Relaxed structures from a DFT study of a vacancy of S next to a vacancy of S in ZnS (F-43m)

They can include metastable forms and reference structures, such as a clean host or a free molecule. Learned potentials proposed many of the starting structures, and made any amorphous part.

A periodic cell (S126Zn128, charge -2), relaxed in DD-r2SCAN (18.4% exact exchange):
254
Lattice="-10.7866 10.7866 10.7866 10.7866 -10.7866 10.7866 10.7866 10.7866 -10.7866" pbc="T T T"
Zn 8.112 10.776 -8.095
S 6.754 9.432 -6.748
S 6.7 14.821 -6.691
Zn 5.396 5.4 -5.392
Zn 8.128 8.09 -5.423
Zn 5.426 10.807 -5.386
Zn 10.788 10.777 -5.406
Zn 8.052 13.458 -5.365
Zn 5.152 15.833 -5.146
S 12.136 6.749 -4.055
S 6.76 6.75 -4.058
S 4.048 4.053 -4.04
S 4.047 9.442 -4.048
S 9.423 9.459 -4.041
S 6.651 12.205 -4.017
Zn 4.987 13.915 -2.987
Zn 5.396 2.697 -2.678
Zn 2.692 5.4 -2.693
Zn 8.101 5.399 -2.702
Zn 13.483 5.391 -2.712
Zn 5.396 8.1 -2.706
Zn 10.782 8.103 -2.707
Zn 8.029 10.851 -2.729
Zn 3.016 15.988 -2.451
S 6.685 14.783 -1.459
S 9.44 1.353 -1.353
S 12.138 4.044 -1.355
S 14.831 6.734 -1.353
S 6.736 9.453 -1.355
S 9.428 12.132 -1.351
S 4.032 12.241 -1.443
S 4.05 1.357 -1.338
S 1.339 4.057 -1.34
S 6.763 4.054 -1.338
S 4.049 6.746 -1.341
S 9.447 6.747 -1.344
Zn 4.796 16.023 -0.775
Zn 5.365 10.872 -0.087
Zn 8.027 13.514 -0.061
Zn 5.426 0.002 0.024
Zn 10.78 0.005 0.01
Zn 16.184 0.002 -0.003
Zn 2.7 2.697 -0.001
Zn 8.126 2.712 0.023
Zn 13.489 2.699 0.004
Zn -0.015 5.4 0.015
Zn 5.409 5.402 0.009
Zn 10.801 5.397 0.009
Zn 16.174 5.379 0.006
Zn 2.69 8.102 0.007
Zn 8.09 8.108 -0.003
Zn 10.778 10.789 -0.003
Zn 2.638 13.46 -0.008
Zn 0.038 16.202 0.016
S 4.029 14.863 1.231
S 1.496 17.591 1.184
S 17.542 1.341 1.341
S 4.058 9.47 1.317
S 6.732 12.139 1.325
S -1.327 20.22 1.335
S 4.069 -1.326 1.354
S 14.829 -1.338 1.351
S 1.346 1.359 1.352
S 6.768 1.38 1.366
S 12.142 1.355 1.357
S 9.489 4.047 1.389
S 14.836 4.035 1.356
S -1.369 4.058 1.37
S 4.045 4.06 1.352
S 6.769 6.743 1.365
S 12.153 6.731 1.366
S 1.326 6.758 1.368
S 9.452 9.428 1.364
S 1.322 12.098 1.365
S -1.344 14.838 1.355
Zn 5.371 13.545 2.608
Zn 2.712 16.206 2.597
Zn 0.112 18.85 2.585
Zn 10.777 -2.687 2.697
Zn 16.183 -2.69 2.693
Zn 2.713 -0.009 2.675
Zn 8.11 0.006 2.704
Zn 13.496 0.028 2.726
Zn -0.007 2.699 2.702
Zn 5.398 2.708 2.701
Zn 16.199 2.68 2.713
Zn 2.69 5.403 2.7
Zn 8.136 5.402 2.73
Zn 13.493 5.383 2.74
Zn -0.055 8.069 2.75
Zn 5.4 8.113 2.679
Zn 10.807 8.08 2.726
Zn -2.725 10.749 2.737
Zn 2.693 10.774 2.701
Zn 8.081 10.797 2.679
Zn -0.005 13.477 2.702
Zn -2.685 16.187 2.698
Zn 10.867 2.719 2.774
Zn -2.74 5.379 2.755
S 1.355 -1.351 4.028
S 6.748 -1.347 4.034
S 12.14 -1.343 4.047
S 4.043 1.363 4.046
S 4.05 6.757 4.038
S 6.763 9.43 4.05
S 9.444 12.122 4.043
S 4.057 12.151 4.01
S -4.043 14.837 4.046
S 1.369 14.848 4.004
S 6.735 14.835 4.012
S -1.296 17.547 3.994
S -1.352 1.351 4.052
S 9.462 1.362 4.058
S 14.851 1.36 4.067
S 1.339 4.059 4.052
S 6.748 4.059 4.051
S -1.426 6.746 4.118
S 9.508 6.711 4.106
S -4.078 9.402 4.092
S 1.334 9.426 4.056
S 12.167 9.392 4.096
S -1.363 12.122 4.054
S 12.256 4.012 4.15
S 14.846 6.634 4.152
Zn 2.711 -2.706 5.361
Zn 8.11 -2.678 5.374
Zn 13.488 -2.688 5.397
Zn 5.396 -0.005 5.373
Zn 10.866 0.07 5.413
Zn 2.691 2.702 5.395
Zn 8.099 2.703 5.396
Zn -0.03 5.39 5.41
Zn 5.395 5.404 5.396
Zn 2.69 8.085 5.402
Zn 8.127 8.08 5.406
Zn -0.049 10.744 5.411
Zn 5.399 10.8 5.37
Zn -2.706 13.478 5.403
Zn 2.693 13.483 5.362
Zn 0.017 16.184 5.36
Zn 10.91 5.372 5.483
Zn -2.903 7.972 5.542
Zn 13.52 8.028 5.486
Zn -5.422 10.742 5.46
Zn 13.918 2.949 5.612
S 6.746 -4.038 6.722
S 12.127 -4.048 6.733
S 4.043 -1.349 6.731
S 9.47 -1.321 6.725
S 6.739 1.344 6.737
S 1.342 1.351 6.742
S 12.245 1.451 6.704
S 4.047 4.049 6.748
S 9.443 4.039 6.745
S -1.375 4.055 6.749
S 6.75 6.742 6.747
S -1.415 9.388 6.746
S 4.05 9.447 6.731
S 1.335 12.125 6.719
S 6.761 12.124 6.734
S -1.338 14.841 6.725
S 4.047 14.826 6.727
S 1.341 6.742 6.75
S -6.737 9.401 6.818
S 9.496 9.395 6.766
S -4.049 12.137 6.754
S 12.32 6.599 6.904
S -4.335 6.667 6.895
Zn 10.783 -8.081 8.085
Zn 8.084 -5.387 8.078
Zn 5.388 -2.705 8.076
Zn 10.786 -2.688 8.085
Zn 2.695 -0.001 8.085
Zn 8.081 -0.02 8.082
Zn 13.483 0.042 8.08
Zn -0.026 2.706 8.086
Zn 5.395 2.688 8.095
Zn 10.785 2.652 8.071
Zn -2.781 5.412 8.087
Zn 2.688 5.393 8.099
Zn 8.109 5.387 8.099
Zn 10.899 8.034 8.12
Zn -0.034 8.082 8.102
Zn 5.397 8.095 8.086
Zn -2.728 10.757 8.117
Zn 2.688 10.789 8.08
Zn 8.127 10.768 8.081
Zn 0 13.48 8.08
Zn 5.401 13.478 8.075
Zn -5.813 7.953 8.593
S 6.745 -6.744 9.432
S 9.43 -4.04 9.437
S 1.354 -1.352 9.444
S 6.73 -1.364 9.44
S 12.138 -1.34 9.429
S 9.422 1.316 9.436
S 1.345 4.037 9.445
S 6.746 4.036 9.445
S -1.379 6.739 9.434
S 4.046 6.747 9.441
S 9.448 6.74 9.439
S 1.34 9.443 9.431
S 6.748 9.442 9.431
S 4.045 12.135 9.429
S 4.048 1.333 9.451
S 12.041 3.986 9.456
S -9.382 9.423 9.454
S -4.062 9.433 9.453
Zn -7.605 8.015 10.412
Zn 8.101 -8.092 10.785
Zn 2.703 -2.704 10.798
Zn 8.067 -2.715 10.803
Zn 5.388 -0.025 10.814
Zn 10.768 -0.026 10.795
Zn 2.69 2.685 10.795
Zn 8.105 2.688 10.795
Zn -0.034 5.394 10.773
Zn 5.397 5.391 10.789
Zn -2.766 8.063 10.819
Zn 2.688 8.099 10.788
Zn 8.107 8.091 10.776
Zn -10.742 10.759 10.768
S -4.152 6.681 12.017
S -1.381 4.039 12.112
S 4.047 4.037 12.139
S 1.338 6.742 12.126
S 6.745 6.745 12.13
S -1.352 9.437 12.13
S 6.722 -4.062 12.156
S 4.052 -1.386 12.177
S 9.413 -1.369 12.155
S 1.351 1.33 12.152
S 6.744 1.333 12.15
Zn -2.782 5.449 13.384
Zn -5.348 8.062 13.407
Zn 2.697 -0.026 13.518
Zn -0.025 2.704 13.462
Zn 5.392 2.684 13.498
Zn 2.689 5.398 13.474
Zn 5.364 -2.773 13.569
S 1.34 4.045 14.818
S -6.736 6.742 14.8
S -1.371 6.733 14.799
S 4.044 6.742 14.826
S 4.05 1.335 14.855
Zn -2.706 2.705 16.149
Zn -5.398 5.398 16.145
Zn 0.016 -0.015 16.188
Zn 2.696 2.704 16.176
Zn -0.018 5.402 16.154
S 1.346 1.366 17.525
S -1.357 4.049 17.515
Zn 2.69 -0.004 18.872
S -1.333 1.345 20.225

A periodic cell (S126Zn128), relaxed in r2SCAN:
254
Lattice="-10.7804 10.7804 10.7804 10.7804 -10.7804 10.7804 10.7804 10.7804 -10.7804" pbc="T T T"
S 9.465 9.447 -9.433
Zn 8.092 10.791 -8.08
S 6.762 9.407 -6.757
S 12.113 9.413 -6.751
S 6.735 14.822 -6.736
Zn 8.114 7.998 -5.465
Zn 13.471 8.079 -5.397
Zn 5.403 10.759 -5.401
Zn 10.783 10.766 -5.39
Zn 8.08 13.475 -5.383
Zn 5.385 16.171 -5.387
S 6.748 6.73 -4.054
S 12.115 6.726 -4.059
S 9.422 9.393 -4.08
S 4.043 9.436 -4.042
S 6.73 12.12 -4.043
Zn 5.382 2.692 -2.691
Zn 10.774 2.699 -2.7
Zn 2.705 5.394 -2.705
Zn 8.09 5.384 -2.698
Zn 13.47 5.388 -2.708
Zn 5.398 8.083 -2.706
Zn 10.781 8.082 -2.705
Zn 2.691 10.788 -2.688
Zn 8.085 10.755 -2.717
Zn 5.376 13.468 -2.684
S 1.353 4.048 -1.353
S 17.504 4.041 -1.364
S 9.426 12.115 -1.36
S 9.436 1.344 -1.344
S 6.734 4.043 -1.345
S 12.131 4.039 -1.347
S 4.041 6.748 -1.348
S 9.429 6.743 -1.346
S 6.718 9.447 -1.346
S 1.335 9.45 -1.336
S 3.986 12.171 -1.325
S 6.734 14.819 -1.345
S 4.029 17.52 -1.349
Zn 2.697 2.699 0.001
Zn 8.084 2.693 -0.001
Zn 13.48 2.688 -0.003
Zn 0.002 5.394 -0.003
Zn 5.388 5.397 -0.002
Zn 10.783 5.394 -0.004
Zn 2.689 8.098 0.003
Zn 8.074 8.096 -0.005
Zn 5.356 10.806 -0.004
Zn 2.597 13.549 0.007
Zn 8.084 13.469 -0.002
Zn 5.381 16.177 -0.006
Zn 2.679 18.875 0.011
S 1.239 17.493 1.229
S 6.735 1.346 1.349
S 17.522 1.346 1.344
S -1.345 4.044 1.348
S 9.435 4.042 1.347
S 14.825 4.04 1.344
S 12.134 6.743 1.343
S 9.428 9.438 1.344
S 6.728 12.131 1.349
S 4.021 14.838 1.333
S 9.435 -1.35 1.35
S 4.037 -1.349 1.353
S 12.147 1.328 1.35
S 1.352 1.353 1.354
S 4.045 4.046 1.351
S 1.35 6.738 1.352
S 6.723 6.755 1.35
S -1.351 9.439 1.351
S 4 9.476 1.359
S 1.22 12.249 1.368
Zn -0.396 13.695 2.476
Zn -2.403 15.708 2.46
Zn 2.597 16.164 2.623
Zn 10.781 -2.696 2.702
Zn 2.692 -0.005 2.705
Zn 8.08 -0.007 2.696
Zn 13.504 -0.03 2.691
Zn 0.008 2.703 2.704
Zn 5.388 2.694 2.697
Zn 10.789 2.686 2.687
Zn 16.169 2.693 2.697
Zn -2.696 5.392 2.697
Zn 2.699 5.393 2.702
Zn 8.08 5.397 2.684
Zn 13.478 5.39 2.691
Zn -0.006 8.09 2.692
Zn 5.367 8.114 2.69
Zn 10.779 8.089 2.686
Zn -2.713 10.775 2.714
Zn 8.08 10.784 2.697
Zn 2.611 10.863 2.669
Zn 5.37 13.49 2.681
Zn 0.003 18.811 2.685
S 1.22 14.803 3.922
S -1.371 17.393 3.923
S 12.134 -1.349 4.048
S 9.438 1.342 4.04
S 14.829 1.336 4.044
S -1.342 1.35 4.049
S 6.741 4.047 4.045
S 12.132 4.036 4.038
S -1.344 6.735 4.046
S 9.431 6.74 4.036
S 1.341 9.448 4.034
S 12.12 9.428 4.046
S -1.368 12.149 4.022
S 4.018 12.144 4.027
S -4.003 14.808 4.009
S 6.728 14.822 4.04
S 3.987 17.496 4
S 9.426 -4.03 4.056
S 6.73 -1.347 4.051
S 4.048 1.347 4.055
S 1.367 4.041 4.062
S 4.051 6.743 4.055
S 14.811 6.737 4.051
S -4.052 9.419 4.053
S 6.734 9.433 4.053
S 9.435 12.101 4.07
Zn 2.611 13.502 5.308
Zn 10.782 -5.384 5.39
Zn 8.085 -2.673 5.416
Zn 13.496 -2.702 5.378
Zn 5.403 0.011 5.412
Zn 10.783 0 5.405
Zn 2.724 2.7 5.421
Zn 8.092 2.69 5.379
Zn 13.473 2.686 5.395
Zn 0.004 5.39 5.395
Zn 5.396 5.388 5.399
Zn 10.807 5.413 5.375
Zn -2.694 8.082 5.397
Zn 2.687 8.098 5.384
Zn 8.102 8.095 5.391
Zn 13.458 8.085 5.406
Zn 10.776 10.736 5.435
Zn -5.395 10.774 5.397
Zn -0.013 10.807 5.364
Zn 5.371 10.795 5.376
Zn -2.713 13.457 5.396
Zn 8.08 13.474 5.387
Zn -5.35 16.153 5.36
Zn -0.009 16.166 5.356
Zn 5.356 16.175 5.365
S 9.428 -6.734 6.733
S 6.718 -4.044 6.724
S 12.133 -4.033 6.734
S 4.043 -1.348 6.735
S 1.354 1.343 6.74
S -1.346 4.041 6.741
S 9.465 4.043 6.723
S 14.817 4.038 6.74
S -4.044 6.734 6.743
S 1.358 6.738 6.742
S -6.744 9.428 6.743
S -1.342 9.44 6.731
S 4.049 9.43 6.741
S 1.341 12.137 6.723
S 6.735 12.118 6.738
S -6.725 14.826 6.724
S -1.351 14.82 6.732
S 4 14.812 6.695
S 9.422 -1.309 6.778
S 6.762 1.367 6.764
S 12.113 1.362 6.759
S 4.094 4.037 6.787
S 6.769 6.737 6.771
S 12.102 6.752 6.758
S 9.447 9.356 6.815
S -4.052 12.118 6.752
Zn 8.025 5.263 8.004
Zn 10.779 -8.076 8.082
Zn 8.075 -5.385 8.075
Zn 5.398 -2.684 8.088
Zn 10.781 -2.685 8.089
Zn 2.715 0.012 8.092
Zn 0 2.689 8.087
Zn 10.784 2.706 8.141
Zn -2.697 5.386 8.09
Zn 2.701 5.384 8.092
Zn 13.46 5.379 8.077
Zn -5.397 8.08 8.091
Zn 0 8.087 8.084
Zn 5.377 8.075 8.096
Zn -2.694 10.774 8.089
Zn 2.687 10.787 8.073
Zn 8.102 10.78 8.076
Zn 5.367 13.481 8.057
Zn 8.114 0.076 8.172
Zn 5.481 2.72 8.17
Zn 10.637 7.906 8.266
S 9.431 -9.426 9.431
S 4.041 -4.041 9.423
S 9.429 -4.044 9.428
S 1.353 -1.343 9.424
S 6.748 -1.335 9.441
S 4.071 1.366 9.445
S 1.349 4.038 9.437
S -1.346 6.736 9.435
S 4.06 6.722 9.449
S -4.044 9.428 9.437
S 1.358 9.429 9.433
S 6.769 9.4 9.434
S 12.102 9.414 9.419
S -6.749 12.12 9.434
S 4.052 12.115 9.428
S 12.019 4.162 9.459
S 9.41 1.468 9.558
S 6.902 4.039 9.571
Zn 10.701 6.127 10.045
Zn 8.08 -8.074 10.774
Zn 5.388 -5.388 10.774
Zn 2.705 -2.685 10.777
Zn 8.09 -2.692 10.787
Zn 0.001 0.001 10.774
Zn 5.431 0.03 10.798
Zn 10.772 0.035 10.786
Zn 2.705 2.702 10.792
Zn -0.003 5.384 10.787
Zn 5.431 5.389 10.782
Zn -2.697 8.081 10.785
Zn 2.701 8.079 10.787
Zn -10.754 10.796 10.759
Zn -5.395 10.777 10.78
Zn 0.004 10.776 10.781
Zn 5.396 10.771 10.783
Zn 8.028 8.164 10.906
Zn 8.377 2.93 11.243
S 6.734 -4.045 12.128
S 4.055 -1.333 12.125
S 1.348 1.347 12.128
S 6.777 1.381 12.144
S -1.349 4.033 12.138
S 4.068 4.043 12.128
S 6.902 6.599 12.131
S -4.047 6.736 12.132
S 1.349 6.734 12.133
S 4.094 9.384 12.134
Zn 5.382 -2.699 13.479
Zn 2.692 -0.004 13.478
Zn -0.004 2.679 13.492
Zn 5.4 2.674 13.497
Zn -2.697 5.392 13.483
Zn 2.705 5.379 13.47
Zn 5.482 8 13.451
Zn -5.404 8.075 13.484
S 4.033 1.34 14.831
S 1.348 4.043 14.824
S 4.071 6.726 14.805
Zn 2.692 2.693 16.176
S 1.339 1.344 17.523
Zn 2.678 -0.015 18.867

A periodic cell (S126Zn128, charge -2), relaxed in r2SCAN:
254
Lattice="-10.7804 10.7804 10.7804 10.7804 -10.7804 10.7804 10.7804 10.7804 -10.7804" pbc="T T T"
Zn 8.109 10.769 -8.091
S 6.749 9.435 -6.741
S 6.706 14.807 -6.703
Zn 5.389 5.4 -5.384
Zn 8.117 8.094 -5.415
Zn 5.442 10.832 -5.364
Zn 10.779 10.773 -5.403
Zn 8.031 13.436 -5.357
S 6.75 6.751 -4.053
S 4.044 4.047 -4.036
S 12.125 6.743 -4.047
S 4.048 9.452 -4.044
S 9.417 9.458 -4.037
S 6.636 12.229 -3.989
Zn 4.81 14.171 -2.794
Zn 5.39 2.692 -2.678
Zn 2.693 5.4 -2.691
Zn 8.089 5.399 -2.701
Zn 13.474 5.384 -2.707
Zn 5.39 8.109 -2.703
Zn 10.771 8.103 -2.705
Zn 8.013 10.865 -2.747
Zn 2.999 15.94 -2.467
S 12.124 4.036 -1.357
S 14.825 6.729 -1.354
S 1.361 9.459 -1.362
S 6.732 9.46 -1.356
S 4.025 12.261 -1.428
S 6.651 14.869 -1.394
S 4.049 1.345 -1.338
S 1.344 4.05 -1.343
S 6.753 4.049 -1.34
S 4.047 6.747 -1.342
S 9.433 6.747 -1.347
S 9.407 12.143 -1.348
Zn 4.81 16.273 -0.695
Zn 5.363 10.882 -0.091
Zn 8.007 13.538 -0.064
Zn 5.419 -0.008 0.019
Zn 10.776 -0.001 0.006
Zn 2.701 2.691 -0.003
Zn 8.112 2.702 0.014
Zn 13.481 2.696 0.001
Zn -0.008 5.397 0.01
Zn 5.403 5.401 0.006
Zn 10.786 5.394 0
Zn 16.17 5.371 0.001
Zn 2.692 8.108 0.002
Zn 8.079 8.113 -0.008
Zn 10.76 10.796 -0.008
Zn 2.635 13.464 0.01
Zn 0.013 16.192 0.033
S 4.025 14.903 1.212
S 1.48 17.568 1.209
S 14.821 -1.34 1.346
S 1.353 1.344 1.343
S 12.134 1.35 1.349
S 17.54 1.334 1.329
S 14.829 4.031 1.348
S 4.044 4.053 1.348
S 12.137 6.732 1.349
S 4.058 9.474 1.315
S 6.726 12.15 1.324
S -1.324 20.202 1.332
S 6.76 1.364 1.359
S -1.357 4.049 1.358
S 9.471 4.042 1.373
S 6.762 6.742 1.36
S 1.331 6.758 1.361
S 9.442 9.43 1.361
S 1.32 12.1 1.374
S -1.355 14.826 1.368
Zn 5.363 13.565 2.591
Zn 2.704 16.186 2.62
Zn 0.097 18.841 2.602
Zn 10.779 -2.684 2.701
Zn 16.174 -2.682 2.697
Zn 2.714 -0.028 2.663
Zn 8.109 0.003 2.704
Zn 13.494 0.03 2.721
Zn -0.004 2.687 2.694
Zn 5.395 2.7 2.695
Zn 16.199 2.674 2.701
Zn -2.733 5.365 2.743
Zn 2.689 5.4 2.694
Zn 8.126 5.398 2.719
Zn 13.477 5.386 2.718
Zn -0.051 8.064 2.743
Zn 5.396 8.113 2.673
Zn 10.798 8.077 2.716
Zn -2.725 10.738 2.735
Zn 2.694 10.772 2.701
Zn 8.073 10.8 2.674
Zn -0.013 13.467 2.711
Zn -2.696 16.176 2.707
Zn 10.85 2.716 2.754
S 14.821 -4.039 4.041
S 1.356 -1.353 4.029
S 6.749 -1.346 4.038
S 12.137 -1.335 4.046
S -1.349 1.35 4.046
S 4.041 1.347 4.033
S 1.341 4.051 4.041
S 6.744 4.051 4.042
S 4.049 6.753 4.031
S 6.759 9.429 4.045
S 9.442 12.113 4.044
S 4.058 12.159 3.999
S 1.361 14.835 4.015
S -1.304 17.534 4.001
S 9.457 1.361 4.052
S 14.85 1.358 4.053
S 12.229 4.016 4.114
S 14.834 6.631 4.127
S -1.419 6.735 4.105
S 9.497 6.709 4.094
S -4.078 9.387 4.086
S 1.334 9.421 4.053
S 12.162 9.379 4.094
S -1.369 12.109 4.058
S -4.048 14.822 4.052
Zn 2.707 -2.705 5.368
Zn 8.117 -2.672 5.379
Zn 13.488 -2.675 5.399
Zn 5.394 -0.004 5.375
Zn 10.878 0.091 5.413
Zn 2.69 2.693 5.384
Zn 8.096 2.701 5.39
Zn -0.029 5.379 5.403
Zn 5.392 5.398 5.386
Zn 2.69 8.078 5.395
Zn 8.121 8.075 5.399
Zn -0.051 10.731 5.409
Zn 5.396 10.801 5.361
Zn 10.798 10.757 5.397
Zn -2.712 13.461 5.405
Zn 2.692 13.471 5.366
Zn 0.009 16.173 5.368
Zn 10.896 5.363 5.462
Zn -2.9 7.95 5.523
Zn 13.511 8.001 5.471
Zn -5.42 10.706 5.47
Zn 13.952 3.013 5.558
Zn 15.843 4.95 5.603
S 6.751 -4.034 6.722
S 12.126 -4.04 6.73
S 4.041 -1.348 6.732
S 9.476 -1.308 6.72
S 6.738 1.345 6.733
S 1.34 1.352 6.737
S 12.261 1.485 6.686
S -1.375 4.049 6.741
S 4.045 4.042 6.736
S 9.438 4.038 6.739
S 1.343 6.733 6.741
S 6.745 6.735 6.738
S -1.42 9.368 6.738
S 4.049 9.443 6.72
S 1.33 12.112 6.716
S 6.762 12.114 6.731
S -1.346 14.826 6.726
S 4.047 14.815 6.727
S -6.727 9.346 6.843
S 9.498 9.379 6.765
S -4.055 12.114 6.755
S -4.337 6.621 6.852
S 12.311 6.579 6.894
Zn 8.089 -5.386 8.075
Zn 5.389 -2.703 8.073
Zn 10.79 -2.675 8.081
Zn 2.69 0.002 8.08
Zn 8.085 -0.014 8.078
Zn 13.485 0.073 8.068
Zn -0.029 2.706 8.083
Zn 5.392 2.687 8.089
Zn 10.794 2.661 8.062
Zn -2.776 5.397 8.076
Zn 2.689 5.384 8.089
Zn 8.101 5.382 8.091
Zn 10.897 8.011 8.111
Zn -0.029 8.071 8.094
Zn 5.392 8.088 8.076
Zn -2.733 10.731 8.108
Zn -8.084 10.755 8.088
Zn 2.689 10.78 8.074
Zn 8.126 10.754 8.075
Zn -0.008 13.464 8.077
Zn 5.403 13.467 8.073
Zn -5.716 7.869 8.521
S 6.753 -6.747 9.425
S 9.435 -4.033 9.428
S 6.732 -1.359 9.432
S 1.345 -1.343 9.437
S 4.046 1.335 9.444
S 9.426 1.326 9.428
S 1.347 4.034 9.439
S 6.741 4.034 9.44
S -1.375 6.732 9.425
S 4.045 6.737 9.432
S 9.438 6.734 9.435
S -4.074 9.395 9.447
S 1.341 9.432 9.422
S 6.744 9.431 9.422
S -1.357 12.116 9.425
S 4.044 12.126 9.42
S 12.025 4 9.474
S -9.331 9.359 9.458
Zn -7.609 7.914 10.462
Zn 8.113 -8.102 10.771
Zn 2.698 -2.698 10.782
Zn 8.069 -2.712 10.792
Zn 5.386 -0.025 10.803
Zn 10.768 -0.018 10.787
Zn 2.689 2.683 10.79
Zn 8.098 2.684 10.789
Zn -0.029 5.391 10.768
Zn 5.392 5.385 10.786
Zn -2.749 8.049 10.818
Zn 2.69 8.09 10.781
Zn 8.096 8.084 10.772
Zn -10.71 10.719 10.757
Zn 5.395 10.779 10.773
S -4.144 6.682 12.026
S 6.726 -4.062 12.14
S 9.412 -1.365 12.145
S 1.351 1.328 12.146
S 6.739 1.329 12.144
S -1.373 4.041 12.111
S 4.046 4.029 12.139
S 1.341 6.737 12.122
S 6.738 6.74 12.128
S -6.711 9.421 12.116
S -1.349 9.428 12.124
S 4.05 -1.385 12.161
Zn -2.767 5.44 13.389
Zn -5.339 8.057 13.422
Zn 5.36 -2.777 13.547
Zn 2.696 -0.033 13.507
Zn -0.02 2.701 13.458
Zn 5.386 2.671 13.498
Zn 2.69 5.394 13.472
S -4.049 4.049 14.794
S 1.346 4.037 14.817
S -6.733 6.737 14.802
S -1.363 6.731 14.796
S 4.05 1.313 14.859
Zn -2.701 2.701 16.141
Zn -5.39 5.396 16.145
Zn 2.698 2.692 16.172
Zn -0.009 5.398 16.151
S 1.357 1.343 17.522
S -1.347 4.04 17.507
Zn 0.006 2.693 18.86
S -1.31 1.32 20.212
